Relaxed structures: bilayer SnF4

The layers stand free in vacuum.

One layer alone (4 F and 1 Sn atoms), relaxed in r2SCAN+rVV10:
5
Lattice="4.0763 0 0 0 4.0763 0 0 0 21.6" pbc="T T F"
F 2.038 2.038 10.848
F 2.038 0 12.718
F 0 2.038 12.718
Sn 2.038 2.038 12.718
F 2.038 2.038 14.588
